Relaxed structures from a DFT study of PO adsorbed on Si-terminated NiSi2(111)

They can include metastable forms and reference structures, such as a clean host or a free molecule. Learned potentials proposed many of the starting structures, and made any amorphous part.

A slab (Ni36OPSi72), relaxed in rev-vdW-DF2 with the first 54 atoms held:
110
Lattice="11.5344 0 0 -5.7672 9.9891 0 0 0 25" pbc="T T F"
Si 0 2.22 6
Si 3.845 2.22 6
Si 7.69 2.22 6
Si -1.922 5.55 6
Si 1.922 5.55 6
Si 5.767 5.55 6
Si -3.845 8.879 6
Si 0 8.879 6
Si 3.845 8.879 6
Ni 1.922 1.11 6.785
Ni 5.767 1.11 6.785
Ni 9.612 1.11 6.785
Ni 0 4.44 6.785
Ni 3.845 4.44 6.785
Ni 7.69 4.44 6.785
Ni -1.922 7.769 6.785
Ni 1.922 7.769 6.785
Ni 5.767 7.769 6.785
Si 0 0 7.57
Si 3.845 0 7.57
Si 7.69 0 7.57
Si -1.922 3.33 7.57
Si 1.922 3.33 7.57
Si 5.767 3.33 7.57
Si -3.845 6.659 7.57
Si 0 6.659 7.57
Si 3.845 6.659 7.57
Si 1.922 1.11 9.139
Si 5.767 1.11 9.139
Si 9.612 1.11 9.139
Si 0 4.44 9.139
Si 3.845 4.44 9.139
Si 7.69 4.44 9.139
Si -1.922 7.769 9.139
Si 1.922 7.769 9.139
Si 5.767 7.769 9.139
Ni 0 0 9.924
Ni 3.845 0 9.924
Ni 7.69 0 9.924
Ni -1.922 3.33 9.924
Ni 1.922 3.33 9.924
Ni 5.767 3.33 9.924
Ni -3.845 6.659 9.924
Ni 0 6.659 9.924
Ni 3.845 6.659 9.924
Si 0 2.22 10.709
Si 3.845 2.22 10.709
Si 7.69 2.22 10.709
Si -1.922 5.55 10.709
Si 1.922 5.55 10.709
Si 5.767 5.55 10.709
Si -3.845 8.879 10.709
Si 0 8.879 10.709
Si 3.845 8.879 10.709
Si -1.892 3.316 12.273
Si 1.959 3.315 12.277
Si 5.784 3.32 12.268
Si -3.811 6.639 12.277
Si 0.035 6.639 12.271
Si 3.876 6.635 12.278
Si -5.73 9.967 12.279
Si -1.888 9.969 12.277
Si 1.949 9.969 12.273
Ni 7.695 2.217 13.032
Ni 0.044 2.208 13.055
Ni 3.878 2.196 13.078
Ni -1.883 5.529 13.06
Ni 1.956 5.53 13.083
Ni 5.805 5.532 13.078
Ni 3.876 8.846 13.055
Ni -3.805 8.856 13.057
Ni 0.037 8.855 13.06
Si 9.633 1.098 13.748
Si 1.956 1.082 13.862
Si 5.803 1.083 13.868
Si 0.037 4.42 13.876
Si 3.884 4.417 13.871
Si 7.731 4.422 13.869
Si -1.881 7.745 13.862
Si 1.958 7.747 13.876
Si 5.808 7.754 13.862
Si 0.054 2.201 15.438
Si 7.705 2.211 15.402
Si -1.859 5.538 15.44
Si -3.766 8.834 15.448
Si 0.042 8.831 15.439
Si 3.888 8.841 15.438
Si 3.908 2.175 15.463
Si 1.982 5.515 15.472
Si 5.838 5.517 15.464
Ni 9.625 1.101 15.982
Ni 1.964 1.063 16.169
Ni 5.838 1.056 16.186
Ni 0.055 4.401 16.198
Ni 3.915 4.399 16.177
Ni 7.772 4.404 16.187
Ni -1.865 7.736 16.174
Ni 1.983 7.741 16.199
Ni 5.829 7.758 16.17
Si 1.981 3.282 16.908
Si 5.845 3.285 16.926
Si -3.793 6.63 16.91
Si 0.052 6.629 16.913
Si 3.916 6.633 16.908
Si -5.76 9.985 16.909
Si -1.871 9.959 16.909
Si -1.848 3.257 16.967
Si 2.021 9.961 16.965
P 9.453 1.203 18.314
O 10.912 0.363 18.462

A slab (Ni36OPSi72), relaxed in rev-vdW-DF2 with the first 54 atoms held:
110
Lattice="11.5344 0 0 -5.7672 9.9891 0 0 0 25" pbc="T T F"
Si 0 2.22 6
Si 3.845 2.22 6
Si 7.69 2.22 6
Si -1.922 5.55 6
Si 1.922 5.55 6
Si 5.767 5.55 6
Si -3.845 8.879 6
Si 0 8.879 6
Si 3.845 8.879 6
Ni 1.922 1.11 6.785
Ni 5.767 1.11 6.785
Ni 9.612 1.11 6.785
Ni 0 4.44 6.785
Ni 3.845 4.44 6.785
Ni 7.69 4.44 6.785
Ni -1.922 7.769 6.785
Ni 1.922 7.769 6.785
Ni 5.767 7.769 6.785
Si 0 0 7.57
Si 3.845 0 7.57
Si 7.69 0 7.57
Si -1.922 3.33 7.57
Si 1.922 3.33 7.57
Si 5.767 3.33 7.57
Si -3.845 6.659 7.57
Si 0 6.659 7.57
Si 3.845 6.659 7.57
Si 1.922 1.11 9.139
Si 5.767 1.11 9.139
Si 9.612 1.11 9.139
Si 0 4.44 9.139
Si 3.845 4.44 9.139
Si 7.69 4.44 9.139
Si -1.922 7.769 9.139
Si 1.922 7.769 9.139
Si 5.767 7.769 9.139
Ni 0 0 9.924
Ni 3.845 0 9.924
Ni 7.69 0 9.924
Ni -1.922 3.33 9.924
Ni 1.922 3.33 9.924
Ni 5.767 3.33 9.924
Ni -3.845 6.659 9.924
Ni 0 6.659 9.924
Ni 3.845 6.659 9.924
Si 0 2.22 10.709
Si 3.845 2.22 10.709
Si 7.69 2.22 10.709
Si -1.922 5.55 10.709
Si 1.922 5.55 10.709
Si 5.767 5.55 10.709
Si -3.845 8.879 10.709
Si 0 8.879 10.709
Si 3.845 8.879 10.709
Si -1.897 3.307 12.283
Si 1.952 3.303 12.269
Si 5.803 3.307 12.282
Si 0.015 6.649 12.272
Si 3.89 6.648 12.272
Si -3.814 6.658 12.274
Si -5.722 9.963 12.278
Si -1.905 9.964 12.277
Si 1.953 9.973 12.286
Ni 0.041 2.187 13.043
Ni 3.868 2.189 13.042
Ni -1.904 5.54 13.045
Ni 1.954 5.538 13.025
Ni 5.814 5.541 13.045
Ni 7.721 2.197 13.07
Ni -3.809 8.861 13.134
Ni 0.016 8.861 13.058
Ni 3.895 8.859 13.058
Si 0.029 4.415 13.789
Si 3.884 4.417 13.788
Si 1.955 7.766 13.78
Si 1.958 1.106 13.927
Si 5.788 1.09 13.866
Si 9.659 1.09 13.867
Si 7.725 4.426 13.869
Si -1.879 7.742 13.925
Si 5.796 7.743 13.923
Si 0.055 2.182 15.448
Si 3.895 2.181 15.447
Si -1.885 5.526 15.442
Si 1.974 5.528 15.378
Si 5.834 5.525 15.442
Si 7.742 2.176 15.463
Si -3.793 8.861 15.536
Si 0.038 8.854 15.468
Si 3.912 8.852 15.469
Ni 0.029 4.398 16.038
Ni 3.92 4.397 16.038
Ni 1.974 7.792 16.022
Ni 5.806 1.085 16.168
Ni 9.678 1.085 16.169
Ni 7.743 4.399 16.175
Ni 1.976 1.131 16.265
Ni -1.85 7.721 16.252
Ni 5.801 7.721 16.252
Si -1.842 3.314 16.884
Si 5.79 3.314 16.882
Si -3.793 6.606 16.923
Si -5.726 9.974 16.936
Si -1.861 9.973 16.938
Si 1.972 9.952 16.921
Si 1.974 3.465 16.997
Si 0.219 6.536 16.999
Si 3.726 6.535 17.001
O 1.972 4.296 18.512
P 1.972 5.957 18.655
